Relaxed point defects in MgSnLi2Se4 (I-42m)

Each is one defect in a periodic cell, named by the atoms that it adds and removes. Nearby atoms may have rearranged, and its site needn't be the most stable one. Unless it was free, the lattice is the bulk crystal's, which may come from another functional.

Se in place of one Mg atom (Li12Mg5Se25Sn6, charge -4), loosely relaxed in r2SCAN+rVV10:
48
Lattice="2.9108 -8.7323 -5.9382 2.9108 8.7323 -5.9382 8.7323 -2.9108 5.9382" pbc="T T T"
Li 6.283 -3.161 -8.581
Se 4.368 1.584 -7.472
Se 4.603 -4.595 -7.382
Se 7.457 -1.334 -7.407
Mg 3.063 -2.89 -6.248
Sn 5.822 0.047 -6.065
Mg 8.71 2.912 -5.956
Mg 8.813 -2.887 -5.914
Sn 5.895 -6.059 -5.688
Se 13.398 -3.304 -5.004
Se 4.104 -7.587 -4.646
Se 4.388 -1.43 -4.566
Se 4.336 4.389 -4.607
Se 7.206 1.475 -4.455
Se 7.391 -4.291 -4.371
Se 10.195 -1.312 -4.431
Li 5.773 -8.675 -3.158
Li 2.93 -5.906 -3.211
Se 12.992 -4.937 -3.228
Li 5.821 -2.912 -3.054
Li 11.775 -2.751 -3.097
Li 5.712 2.965 -3.059
Li 8.804 -5.815 -2.999
Li 2.933 -0.019 -3.016
Li 8.675 0.046 -2.978
Li 8.6 5.884 -2.999
Se 1.482 -1.526 -1.722
Se 7.029 4.506 -1.729
Se 10.128 -10.209 -1.572
Se 7.258 -7.229 -1.57
Se 4.377 -4.425 -1.632
Se 10.182 -4.197 -1.569
Se 4.393 1.437 -1.604
Se 10.152 1.454 -1.639
Se 7.243 -1.481 -1.547
Sn 2.849 -2.902 -0.217
Sn 8.753 -8.74 -0.131
Mg 11.49 0.05 -0.084
Sn 8.666 -2.923 -0.003
Mg 5.812 0.034 -0.04
Sn 8.772 3.165 0.066
Se 10.244 -7.219 1.283
Se 4.293 -1.5 1.344
Se 7.233 -4.357 1.54
Se 10.127 -1.478 1.497
Se 7.186 1.354 1.546
Li 8.772 -5.933 2.882
Li 8.705 0.03 3.002

Se in place of one Mg atom (Li12Mg5Se25Sn6, charge +1, atomic moments summing to 0.6 μB), loosely relaxed in r2SCAN+rVV10:
48
Lattice="2.9108 -8.7323 -5.9382 2.9108 8.7323 -5.9382 8.7323 -2.9108 5.9382" pbc="T T T"
Li 5.848 -2.884 -8.964
Li 8.712 -0.083 -8.884
Li 5.71 2.903 -8.871
Se 4.369 -4.347 -7.532
Se 7.234 -1.454 -7.451
Se 4.356 1.405 -7.442
Sn 5.924 -5.701 -6.09
Mg 8.749 -2.883 -5.943
Sn 5.81 -0.011 -5.923
Mg 8.723 2.895 -5.891
Sn 11.504 0.12 -5.836
Sn 5.918 5.667 -5.835
Se 4.414 -7.197 -4.516
Se 7.26 -4.37 -4.418
Se 13.042 -4.396 -4.427
Se 4.373 -1.47 -4.423
Se 10.158 -1.414 -4.363
Se 7.255 1.408 -4.399
Se 4.38 4.311 -4.375
Li 8.716 -5.831 -2.975
Li 5.795 -2.922 -2.962
Li 11.626 -2.9 -2.976
Li 2.935 0.001 -3.023
Li 5.855 2.877 -2.955
Li 8.685 -0.005 -2.911
Li 11.627 2.931 -2.911
Li 8.773 5.789 -2.922
Se 10.141 -4.351 -1.553
Se 10.053 -9.972 -1.486
Se 7.218 -7.264 -1.547
Se 4.371 -4.436 -1.538
Se 1.675 -1.594 -1.484
Se 7.259 -1.504 -1.512
Se 4.363 1.445 -1.548
Se 10.159 1.464 -1.511
Se 7.283 4.353 -1.519
Se 0.289 0.3 -0.296
Mg 11.624 -5.801 -0.037
Sn 8.713 -2.931 -0.004
Mg 5.807 -0.037 0.01
Mg 11.615 -0.029 0.006
Sn 8.694 2.884 -0.012
Se 10.157 -7.242 1.54
Se 7.3 -4.363 1.547
Se 10.145 -1.505 1.534
Se 7.254 1.462 1.525
Se 4.371 -1.516 1.569
Li 8.738 0.019 2.907

Se in place of one Mg atom (Li12Mg5Se25Sn6, charge +3, atomic moments summing to 0.7 μB), loosely relaxed in r2SCAN+rVV10:
48
Lattice="2.9108 -8.7323 -5.9382 2.9108 8.7323 -5.9382 8.7323 -2.9108 5.9382" pbc="T T T"
Li 5.768 -2.777 -8.886
Li 8.759 -0.042 -8.83
Li 5.657 3.044 -8.689
Se 4.438 -4.492 -7.563
Se 7.256 -1.444 -7.447
Se 4.403 1.415 -7.433
Sn 6.052 -5.855 -6.169
Mg 2.999 -2.963 -6.036
Mg 2.92 2.894 -5.952
Mg 8.648 -2.934 -5.886
Sn 5.848 -0.008 -5.91
Sn 11.415 0.154 -5.785
Sn 5.94 5.868 -5.616
Se 4.585 -7.717 -4.973
Se 12.768 -4.335 -4.545
Se 4.409 -1.508 -4.456
Se 7.275 1.497 -4.464
Se 7.203 -4.503 -4.394
Se 10.087 -1.41 -4.361
Se 4.258 4.494 -4.39
Li 3.065 0.09 -3.159
Li 5.775 2.93 -3.144
Li 8.762 -5.863 -2.995
Li 5.849 -2.892 -2.999
Li 11.547 -2.747 -2.877
Li 8.694 0.1 -2.943
Li 8.718 5.515 -2.921
Se 10.239 -4.425 -1.609
Se 7.362 -1.517 -1.583
Se 4.585 1.343 -1.616
Se 9.854 -10.088 -1.541
Se 7.241 -7.205 -1.546
Se 4.222 -4.12 -1.507
Se 10.21 1.525 -1.507
Se 7.131 4.237 -1.487
Se 1.79 -0.635 -0.745
Se 10.665 5.26 -0.661
Mg 5.736 -5.719 -0.075
Sn 8.808 -2.966 -0.101
Sn 8.479 2.66 -0.058
Mg 5.9 -0.19 0.026
Se 7.317 -4.35 1.42
Se 10.24 -7.312 1.482
Se 10.194 -1.527 1.467
Se 7.261 1.283 1.632
Se 4.517 -1.501 1.774
Li 8.628 -5.891 2.771
Li 8.808 -0.182 2.978

Se in place of one Mg atom (Li12Mg5Se25Sn6, charge -1, atomic moments summing to 0.6 μB), loosely relaxed in r2SCAN+rVV10:
48
Lattice="2.9108 -8.7323 -5.9382 2.9108 8.7323 -5.9382 8.7323 -2.9108 5.9382" pbc="T T T"
Se 5.776 0.63 -10.909
Li 5.826 -2.859 -9.028
Li 5.611 2.785 -9.006
Se 4.436 -4.357 -7.536
Se 7.243 -1.392 -7.536
Se 4.299 1.401 -7.366
Sn 6.029 -5.684 -6.086
Mg 8.854 -2.803 -6.085
Mg 2.951 -2.911 -5.975
Mg 8.692 2.895 -5.966
Sn 5.815 -0.024 -5.931
Se 7.438 -4.255 -4.531
Se 10.226 -1.378 -4.462
Se 12.895 -4.478 -4.404
Se 4.416 -1.492 -4.404
Se 7.281 1.383 -4.422
Se 4.379 4.363 -4.42
Se 4.793 -6.804 -4.172
Li 5.83 2.88 -3.059
Li 5.888 -8.77 -3.04
Li 8.739 -5.817 -3.023
Li 5.805 -3.072 -2.993
Li 11.621 -2.879 -3.01
Li 2.863 -0.117 -2.954
Li 8.699 -0.084 -2.956
Li 11.644 2.912 -2.879
Se 7.269 -7.257 -1.562
Se 4.262 -4.471 -1.554
Se 4.383 1.43 -1.618
Se 7.29 4.304 -1.615
Se 10.154 -10.128 -1.48
Se 10.176 -4.358 -1.541
Se 7.255 -1.584 -1.539
Se 1.454 -1.494 -1.489
Se 10.12 1.4 -1.52
Sn 2.855 -2.937 -0.094
Sn 8.754 -8.649 -0.033
Sn 8.714 -2.976 0.013
Mg 5.767 -0.097 -0.043
Sn 8.648 2.845 -0.024
Mg 11.583 -0.009 0.069
Se 10.166 -7.209 1.501
Se 7.273 -4.413 1.518
Se 4.34 -1.565 1.486
Se 7.207 1.37 1.483
Se 10.13 -1.537 1.555
Li 5.87 -2.918 2.974
Li 8.709 -0.019 2.976

Se in place of one Mg atom (Li12Mg5Se25Sn6, charge -3, atomic moments summing to 0.6 μB), loosely relaxed in r2SCAN+rVV10:
48
Lattice="2.9108 -8.7323 -5.9382 2.9108 8.7323 -5.9382 8.7323 -2.9108 5.9382" pbc="T T T"
Li 6.228 -3.127 -8.698
Se 4.361 1.536 -7.525
Se 4.557 -4.495 -7.405
Se 7.414 -1.374 -7.431
Sn 5.824 0.054 -6.049
Mg 8.749 -2.869 -5.872
Sn 5.862 -5.97 -5.803
Se 13.184 -3.326 -5.381
Se 4.297 -7.434 -4.583
Se 4.417 4.333 -4.573
Se 4.384 -1.417 -4.523
Se 7.314 -4.368 -4.373
Se 10.151 -1.296 -4.394
Se 7.231 1.477 -4.439
Se 12.906 -5.025 -3.503
Li 2.96 -5.879 -3.165
Li 11.793 -2.806 -3.21
Li 5.827 -8.7 -3.114
Li 8.806 -5.832 -2.985
Li 5.798 -2.91 -3.039
Li 2.911 -0.023 -2.997
Li 5.768 2.935 -3.002
Li 8.622 5.826 -2.975
Li 8.689 0.102 -2.92
Se 10.109 -10.18 -1.576
Se 7.261 -7.233 -1.566
Se 4.386 -4.417 -1.618
Se 10.203 -4.216 -1.582
Se 1.501 -1.506 -1.646
Se 7.265 -1.485 -1.562
Se 4.37 1.447 -1.567
Se 7.07 4.463 -1.599
Se 10.185 1.515 -1.55
Mg 11.724 -5.801 -0.196
Sn 2.876 -2.911 -0.189
Sn 8.712 -8.732 -0.099
Mg 11.565 0.023 -0.07
Mg 5.809 -5.812 -0.016
Sn 8.696 -2.919 -0.014
Mg 5.798 -0.013 -0.035
Sn 8.782 3.124 0.056
Se 10.211 -7.249 1.352
Se 4.324 -1.538 1.395
Se 7.266 -4.356 1.531
Se 10.143 -1.468 1.497
Se 7.195 1.378 1.497
Li 8.793 -5.871 2.925
Li 8.721 0.048 2.975

Li in place of one Se atom (Li13Mg6Se23Sn6, charge +1), relaxed in r2SCAN+rVV10:
48
Lattice="2.9108 -8.7323 -5.9382 2.9108 8.7323 -5.9382 8.7323 -2.9108 5.9382" pbc="T T T"
Li 5.943 -0.023 -9.303
Li 5.76 -3.059 -8.964
Li 9.054 -0.013 -8.545
Se 7.237 -1.375 -7.561
Se 4.575 1.42 -7.633
Se 4.478 -4.364 -7.338
Mg 8.679 -3.022 -6.022
Mg 3.001 -2.891 -5.949
Sn 5.872 0.017 -5.878
Sn 5.558 -6.025 -5.551
Se 13.076 -4.406 -4.631
Se 10.179 -1.463 -4.538
Se 4.388 4.372 -4.538
Se 7.283 -4.333 -4.413
Se 4.417 -1.365 -4.383
Se 7.275 1.481 -4.379
Li 11.587 -2.928 -3.07
Li 8.789 -5.653 -2.985
Li 5.992 -2.795 -2.991
Li 8.776 -0.02 -3.023
Li 3.06 0.204 -2.934
Li 5.742 2.924 -2.945
Li 3.155 -5.615 -2.839
Se 10.118 -10.037 -1.718
Se 1.576 -1.456 -1.712
Se 10.205 1.565 -1.638
Se 7.384 4.364 -1.606
Se 7.416 -7.088 -1.371
Se 10.232 -4.272 -1.443
Se 4.55 -4.193 -1.41
Se 7.364 -1.365 -1.446
Se 4.314 1.644 -1.389
Mg 10.912 5.137 -1.017
Mg 11.711 0.034 -0.202
Sn 8.603 2.763 -0.056
Sn 8.788 -8.736 0.006
Sn 2.881 -2.852 -0.044
Mg 5.759 0.094 -0.049
Sn 8.832 -2.779 0.051
Mg 5.902 -5.701 0.189
Se 10.346 -7.421 1.507
Se 4.195 -1.3 1.469
Se 10.334 -1.327 1.468
Se 7.289 1.437 1.587
Se 7.426 -4.19 1.691
Li 8.921 -5.884 2.796
Li 5.702 -2.726 2.797
Li 8.933 0.114 3.007

Li in place of one Se atom (Li13Mg6Se23Sn6, charge +3), loosely relaxed in r2SCAN+rVV10:
48
Lattice="2.9108 -8.7323 -5.9382 2.9108 8.7323 -5.9382 8.7323 -2.9108 5.9382" pbc="T T T"
Li 5.916 -2.825 -9.088
Li 8.758 -0.073 -8.717
Li 5.786 3.246 -8.414
Se 4.463 -4.302 -7.573
Se 4.46 1.379 -7.564
Se 7.286 -1.502 -7.39
Sn 6.357 -5.277 -6.342
Mg 3.048 -2.858 -5.915
Sn 5.887 0.021 -5.909
Mg 8.879 -2.724 -5.777
Mg 8.846 2.951 -5.683
Se 13.108 -4.35 -4.549
Li 13.285 -1.768 -4.483
Se 4.44 4.367 -4.501
Se 4.415 -1.347 -4.391
Se 7.333 1.387 -4.353
Se 7.331 -4.255 -4.317
Se 10.452 -1.353 -4.305
Li 2.938 0.148 -3.045
Li 5.87 2.892 -3.047
Li 8.585 5.86 -3.002
Li 8.715 -5.832 -2.929
Li 5.849 -2.727 -2.9
Li 8.887 0.075 -2.885
Li 11.603 -3.137 -2.803
Se 1.716 -1.599 -1.739
Se 10.195 -10.292 -1.529
Se 7.244 -7.214 -1.467
Se 7.413 -1.397 -1.456
Se 4.407 1.47 -1.473
Se 10.198 1.806 -1.508
Se 10.098 -4.447 -1.39
Se 4.639 -4.28 -1.356
Se 7.185 4.37 -1.42
Mg 10.957 4.632 -1.112
Sn 8.742 -8.717 -0.157
Mg 11.679 0.094 -0.162
Sn 3.004 -2.895 0.005
Sn 8.797 -2.85 0.094
Mg 5.909 -0.012 0.087
Sn 8.535 2.874 0.133
Se 10.506 -7.61 1.338
Se 10.296 -1.336 1.439
Se 4.286 -1.347 1.544
Se 7.305 1.396 1.721
Se 7.467 -4.298 1.766
Li 9.111 -6.016 2.659
Li 8.846 -0.149 3.04

Li in place of one Se atom (Li13Mg6Se23Sn6, charge -1), relaxed in r2SCAN+rVV10:
48
Lattice="2.9108 -8.7323 -5.9382 2.9108 8.7323 -5.9382 8.7323 -2.9108 5.9382" pbc="T T T"
Li 5.86 -3.078 -8.883
Li 8.836 -0.155 -8.719
Li 5.682 3.009 -8.663
Se 4.362 -4.422 -7.481
Se 7.196 -1.458 -7.465
Se 4.361 1.34 -7.476
Mg 8.769 -2.888 -5.951
Sn 5.52 -6.139 -5.911
Mg 2.939 -2.991 -5.927
Sn 5.801 -0.033 -5.88
Mg 8.704 2.877 -5.785
Se 7.248 -4.397 -4.62
Se 10.236 -1.429 -4.465
Se 4.404 4.403 -4.524
Se 4.352 -1.473 -4.386
Se 7.209 1.39 -4.328
Se 12.913 -4.584 -4.238
Li 5.865 -5.742 -3.228
Li 8.699 -5.747 -3.043
Li 5.927 -2.918 -3.046
Li 11.495 -2.934 -2.955
Li 8.782 -0.062 -2.983
Li 2.906 0.095 -3.031
Li 5.767 2.993 -2.981
Se 7.067 -7.103 -1.589
Se 4.539 -4.518 -1.556
Se 4.334 1.519 -1.597
Se 10.173 1.533 -1.567
Se 10.476 -10.289 -1.487
Se 10.139 -4.417 -1.474
Se 7.285 -1.472 -1.526
Se 1.373 -1.157 -1.488
Se 7.352 4.381 -1.549
Sn 2.94 -2.817 -0.168
Sn 8.836 -8.673 -0.135
Mg 5.713 0.006 -0.084
Mg 11.662 0.034 -0.069
Sn 8.704 -2.93 -0.011
Sn 8.626 2.814 -0.003
Mg 11.246 5.426 -0.002
Se 10.183 -1.441 1.408
Se 7.195 1.388 1.503
Se 10.267 -7.266 1.645
Se 7.298 -4.338 1.557
Se 4.364 -1.411 1.561
Li 8.783 -0.012 2.913
Li 8.837 -5.701 3
Li 5.932 -2.803 2.993

Li in place of one Se atom (Li13Mg6Se23Sn6, charge +2, atomic moments summing to 0.6 μB), loosely relaxed in r2SCAN+rVV10:
48
Lattice="2.9108 -8.7323 -5.9382 2.9108 8.7323 -5.9382 8.7323 -2.9108 5.9382" pbc="T T T"
Li 5.845 -0.047 -9.181
Li 5.792 -3.011 -9.073
Li 5.795 3.205 -8.493
Li 9.084 -0.139 -8.422
Se 4.431 -4.306 -7.464
Se 7.194 -1.409 -7.515
Se 4.478 1.349 -7.549
Mg 8.78 -2.917 -6.013
Sn 5.862 -5.753 -5.912
Mg 2.993 -2.859 -5.932
Sn 5.858 0.008 -5.821
Mg 8.818 3.006 -5.726
Se 13.078 -4.381 -4.648
Se 4.403 4.376 -4.556
Se 10.225 -1.421 -4.487
Se 7.35 -4.281 -4.414
Se 7.299 1.45 -4.35
Se 4.415 -1.406 -4.347
Li 11.554 -2.979 -3.063
Li 8.794 -0.02 -2.976
Li 3.014 0.161 -2.976
Li 5.856 3.02 -3.037
Li 8.767 -5.723 -2.947
Li 5.943 -2.827 -2.947
Se 10.105 -10.048 -1.729
Se 1.573 -1.47 -1.729
Se 10.2 1.59 -1.622
Se 7.404 4.404 -1.591
Se 7.367 -1.405 -1.457
Se 4.445 1.606 -1.545
Se 7.398 -7.118 -1.354
Se 10.197 -4.314 -1.446
Se 4.545 -4.218 -1.374
Mg 10.874 5.09 -1.085
Mg 11.658 0.039 -0.166
Sn 2.884 -2.822 -0.05
Sn 8.822 -8.734 0.007
Mg 5.81 0.055 -0.039
Sn 8.598 2.782 -0.042
Sn 8.815 -2.814 0.06
Se 10.415 -7.446 1.486
Se 10.306 -1.354 1.479
Se 4.156 -1.236 1.451
Se 7.273 1.446 1.583
Se 7.416 -4.208 1.714
Li 5.682 -2.7 2.75
Li 8.942 -5.918 2.764
Li 8.876 0.052 2.958

Mg in place of one Se atom (Li12Mg7Se23Sn6, charge +2), loosely relaxed in r2SCAN+rVV10:
48
Lattice="2.9108 -8.7323 -5.9382 2.9108 8.7323 -5.9382 8.7323 -2.9108 5.9382" pbc="T T T"
Li 5.897 -3.102 -8.908
Li 8.919 -0.105 -8.77
Li 4.308 4.275 -7.8
Se 4.64 1.479 -7.669
Se 7.335 -1.502 -7.549
Se 4.461 -4.388 -7.347
Mg 8.748 -3.103 -6.017
Mg 3.012 -2.822 -6.012
Sn 11.672 -0.154 -6.009
Sn 5.986 -0.036 -5.988
Sn 5.566 -5.937 -5.553
Se 13.18 -4.535 -4.475
Se 10.243 -1.562 -4.505
Se 4.447 -1.328 -4.474
Se 7.344 1.462 -4.476
Se 4.451 4.232 -4.537
Se 7.314 -4.404 -4.379
Mg 3.413 -6.007 -3.402
Li 11.766 -2.951 -3.074
Li 5.959 -2.803 -3.087
Li 8.826 -0.039 -3.085
Li 8.894 -5.763 -3.044
Li 2.995 0.023 -2.923
Li 5.761 2.754 -2.888
Se 1.595 -1.734 -1.698
Se 10.28 -10.197 -1.622
Se 7.475 -7.293 -1.568
Se 4.451 -4.338 -1.644
Se 7.333 -1.378 -1.572
Se 10.34 1.346 -1.587
Se 7.411 4.199 -1.59
Se 10.248 -4.266 -1.544
Se 4.155 1.519 -1.332
Mg 11.338 5.278 -0.51
Mg 5.912 -5.867 -0.094
Sn 8.741 -2.856 -0.08
Mg 5.816 0.071 -0.08
Mg 11.638 -0.264 0.004
Sn 8.788 2.74 -0.033
Sn 3.024 -2.968 0.055
Se 10.3 -7.42 1.448
Se 7.252 -4.286 1.403
Se 4.385 -1.454 1.483
Se 7.366 1.376 1.511
Se 10.173 -1.557 1.562
Li 8.612 -5.854 2.633
Li 5.817 -2.926 2.934
Li 8.894 0.069 3.006

Mg in place of one Se atom (Li12Mg7Se23Sn6, charge +4), loosely relaxed in r2SCAN+rVV10:
48
Lattice="2.9108 -8.7323 -5.9382 2.9108 8.7323 -5.9382 8.7323 -2.9108 5.9382" pbc="T T T"
Li 5.601 -3.117 -9.22
Mg 5.848 -0.093 -9.128
Li 5.689 3.308 -8.308
Li 9.164 -0.315 -8.19
Se 4.325 -4.38 -7.457
Se 4.49 1.288 -7.516
Se 7.108 -1.492 -7.444
Sn 6.257 -5.371 -6.31
Mg 8.898 -2.857 -5.861
Mg 2.946 -2.82 -5.862
Sn 5.838 -0.004 -5.693
Mg 8.828 2.971 -5.636
Se 13.087 -4.259 -4.738
Se 4.367 4.345 -4.548
Se 7.321 -4.266 -4.37
Se 10.27 -1.35 -4.39
Se 4.372 -1.415 -4.274
Se 7.313 1.408 -4.275
Li 5.823 2.962 -3.078
Li 11.472 -3.023 -3.027
Li 2.91 0.137 -2.967
Li 8.724 -5.823 -2.917
Li 5.835 -2.837 -2.852
Li 8.759 -0.057 -2.881
Se 9.984 -10.075 -1.793
Se 1.585 -1.566 -1.757
Se 10.171 1.637 -1.655
Se 7.268 4.408 -1.57
Se 4.442 1.502 -1.519
Se 10.134 -4.375 -1.439
Se 7.31 -1.43 -1.406
Se 7.359 -7.139 -1.294
Se 4.555 -4.254 -1.256
Mg 10.903 5.086 -1.257
Mg 11.583 0.094 -0.178
Sn 8.544 2.784 -0.1
Sn 8.853 -8.724 0.007
Sn 2.872 -2.828 -0.011
Sn 8.782 -2.854 0.071
Mg 5.845 0.002 0.129
Se 10.327 -1.385 1.429
Se 10.519 -7.543 1.485
Se 4.012 -1.16 1.501
Se 7.348 1.472 1.642
Se 7.42 -4.216 1.779
Li 8.989 -5.978 2.679
Li 5.56 -2.738 2.696
Li 8.858 -0.115 2.927

Mg in place of one Se atom (Li12Mg7Se23Sn6, charge +3, atomic moments summing to 0.6 μB), loosely relaxed in r2SCAN+rVV10:
48
Lattice="2.9108 -8.7323 -5.9382 2.9108 8.7323 -5.9382 8.7323 -2.9108 5.9382" pbc="T T T"
Mg 5.893 -0.05 -9.179
Li 5.719 -3.108 -9.118
Li 5.718 3.307 -8.322
Li 9.221 -0.315 -8.193
Se 7.139 -1.445 -7.477
Se 4.496 1.291 -7.533
Se 4.405 -4.33 -7.438
Sn 5.821 -5.792 -5.88
Mg 8.778 -3.026 -5.941
Mg 2.961 -2.898 -5.907
Sn 5.828 -0.033 -5.707
Mg 8.787 2.979 -5.643
Se 13.146 -4.29 -4.754
Se 4.394 4.355 -4.572
Se 10.184 -1.445 -4.485
Se 7.287 -4.313 -4.369
Se 4.367 -1.45 -4.298
Se 7.262 1.424 -4.272
Li 11.48 -3.035 -3.08
Li 5.803 3.027 -3.001
Li 8.718 -5.747 -2.912
Li 5.926 -2.833 -2.889
Li 8.765 -0.074 -2.938
Li 3.023 0.159 -2.925
Se 10.013 -10.022 -1.805
Se 1.569 -1.52 -1.785
Se 10.196 1.585 -1.65
Se 7.404 4.42 -1.601
Se 4.44 1.607 -1.496
Se 10.166 -4.348 -1.416
Se 7.337 -1.404 -1.386
Se 7.365 -7.116 -1.281
Se 4.566 -4.206 -1.283
Mg 10.843 5.093 -1.306
Mg 11.595 0.061 -0.142
Sn 8.579 2.757 -0.098
Sn 8.807 -8.76 0.02
Sn 2.859 -2.799 -0.044
Mg 5.795 0.076 0.035
Sn 8.811 -2.828 0.086
Se 10.465 -7.562 1.499
Se 10.323 -1.381 1.495
Se 4.012 -1.135 1.467
Se 7.322 1.487 1.617
Se 7.413 -4.21 1.766
Li 5.61 -2.66 2.643
Li 8.972 -5.974 2.696
Li 8.888 0.025 2.973

Mg in place of one Se atom (Li12Mg7Se23Sn6, charge +1, atomic moments summing to 0.6 μB), loosely relaxed in r2SCAN+rVV10:
48
Lattice="2.9108 -8.7323 -5.9382 2.9108 8.7323 -5.9382 8.7323 -2.9108 5.9382" pbc="T T T"
Li 5.909 -3.121 -8.953
Li 8.881 0.027 -8.708
Se 4.57 1.438 -7.654
Li 4.436 4.352 -7.676
Se 7.312 -1.47 -7.582
Se 4.461 -4.383 -7.37
Mg 8.75 -3.092 -6.092
Mg 2.996 -2.863 -5.998
Sn 5.94 -0.057 -5.99
Sn 11.677 -0.148 -5.981
Sn 5.562 -6.002 -5.616
Se 4.428 4.233 -4.565
Se 13.163 -4.513 -4.463
Se 7.332 -4.437 -4.483
Se 10.215 -1.569 -4.53
Se 4.439 -1.38 -4.462
Se 7.315 1.421 -4.483
Mg 3.364 -6.106 -3.446
Li 8.874 -5.762 -3.073
Li 11.707 -2.967 -3.068
Li 5.944 -2.936 -3.105
Li 8.789 -0.069 -3.067
Li 2.954 -0.014 -2.941
Li 5.737 2.787 -2.947
Se 4.459 -4.538 -1.793
Se 1.595 -1.713 -1.671
Se 7.27 -1.425 -1.577
Se 10.332 1.35 -1.601
Se 7.437 4.225 -1.647
Se 10.369 -10.171 -1.521
Se 7.511 -7.258 -1.515
Se 10.221 -4.301 -1.528
Se 4.185 1.495 -1.403
Mg 11.439 5.301 -0.431
Mg 5.855 -5.89 -0.118
Sn 8.686 -2.89 -0.078
Mg 5.813 0.087 -0.052
Sn 8.809 2.781 -0.073
Mg 11.624 -0.234 0.026
Sn 3.218 -2.919 0.121
Se 7.184 -4.304 1.397
Se 10.282 -7.425 1.493
Se 10.141 -1.574 1.538
Se 7.394 1.421 1.477
Se 4.48 -1.236 1.684
Li 8.631 -5.786 2.694
Li 5.897 -2.827 2.97
Li 8.892 0.084 2.976

Mg in place of one Li atom (Li11Mg7Se24Sn6, charge +1), loosely relaxed in r2SCAN+rVV10:
48
Lattice="2.9108 -8.7323 -5.9382 2.9108 8.7323 -5.9382 8.7323 -2.9108 5.9382" pbc="T T T"
Li 5.814 -2.917 -8.908
Li 8.757 -0.023 -8.885
Mg 5.818 2.904 -8.907
Se 4.377 -4.388 -7.46
Se 7.256 -1.441 -7.462
Se 4.354 1.413 -7.443
Sn 5.845 -5.78 -5.969
Mg 2.932 -2.875 -5.975
Sn 11.626 -0.043 -5.966
Mg 8.736 -2.919 -5.937
Sn 5.866 -0.016 -5.916
Mg 8.771 2.889 -5.911
Sn 5.783 5.842 -5.904
Se 4.402 -7.291 -4.437
Se 7.256 -4.384 -4.397
Se 13.085 -4.392 -4.417
Se 4.38 -1.423 -4.418
Se 10.2 -1.429 -4.405
Se 7.259 1.449 -4.41
Se 4.38 4.369 -4.409
Li 8.75 -5.825 -2.974
Li 5.833 -2.883 -2.991
Li 11.622 -2.939 -3.004
Li 2.911 0.014 -2.97
Li 8.719 0.002 -2.957
Li 5.818 2.908 -2.951
Li 8.729 5.804 -2.968
Li 11.619 2.92 -2.946
Se 10.171 -10.169 -1.535
Se 7.308 -7.293 -1.525
Se 4.373 -4.334 -1.504
Se 10.16 -4.338 -1.526
Se 1.485 -1.48 -1.538
Se 7.287 -1.478 -1.521
Se 4.34 1.47 -1.512
Se 10.156 1.476 -1.527
Se 7.29 4.349 -1.52
Sn 8.731 -2.899 0.001
Mg 5.832 0.003 0.001
Mg 11.597 0.025 0.018
Sn 8.719 2.911 0.001
Mg 11.61 5.784 -0.037
Se 10.153 -7.273 1.499
Se 7.304 -4.345 1.526
Se 4.356 -1.48 1.523
Se 10.169 -1.479 1.528
Se 7.298 1.471 1.528
Li 8.736 0 2.956

Sn in place of one Se atom (Li12Mg6Se23Sn7, charge -2), loosely relaxed in r2SCAN+rVV10:
48
Lattice="2.9108 -8.7323 -5.9382 2.9108 8.7323 -5.9382 8.7323 -2.9108 5.9382" pbc="T T T"
Mg 5.825 0.046 -11.612
Li 5.828 -2.991 -8.952
Li 8.677 -0.665 -8.943
Li 5.115 2.806 -8.828
Se 4.408 -4.329 -7.462
Se 7.131 -1.558 -7.336
Se 4.136 1.25 -7.268
Sn 5.965 -5.674 -5.899
Mg 2.986 -2.878 -5.889
Mg 9.005 -2.703 -5.944
Sn 5.81 -0.01 -5.832
Mg 2.869 2.96 -5.791
Se 7.529 -4.154 -4.529
Se 7.352 1.497 -4.516
Se 10.362 -1.26 -4.387
Se 4.437 4.409 -4.423
Se 13.034 -4.407 -4.297
Se 4.386 -1.406 -4.284
Sn 4.636 -6.999 -3.858
Li 8.614 -5.843 -3.104
Li 5.851 -3.071 -3.06
Li 11.462 -2.981 -2.982
Li 8.745 -0.015 -2.977
Li 5.904 2.993 -3.014
Li 2.841 0.066 -2.841
Se 6.797 -7.372 -2.238
Se 4.266 -4.863 -2.165
Se 7.231 -1.516 -1.555
Se 4.447 1.569 -1.558
Se 7.43 4.424 -1.552
Se 10.082 -4.482 -1.515
Se 10.197 1.5 -1.496
Se 10.313 -10.137 -1.294
Se 1.449 -1.299 -1.302
Mg 5.773 -5.934 -0.396
Sn 3.18 -3.001 -0.164
Sn 8.713 -8.331 -0.144
Sn 8.67 -2.972 -0.044
Mg 5.804 0.03 0.004
Sn 8.757 2.943 0.021
Se 7.173 -4.501 1.299
Se 10.063 -1.527 1.52
Se 7.325 1.471 1.512
Se 10.248 -7.07 1.629
Se 4.578 -1.516 1.57
Li 6.113 -2.862 3.016
Li 8.774 -5.623 3.05
Li 8.721 -0.034 3.068
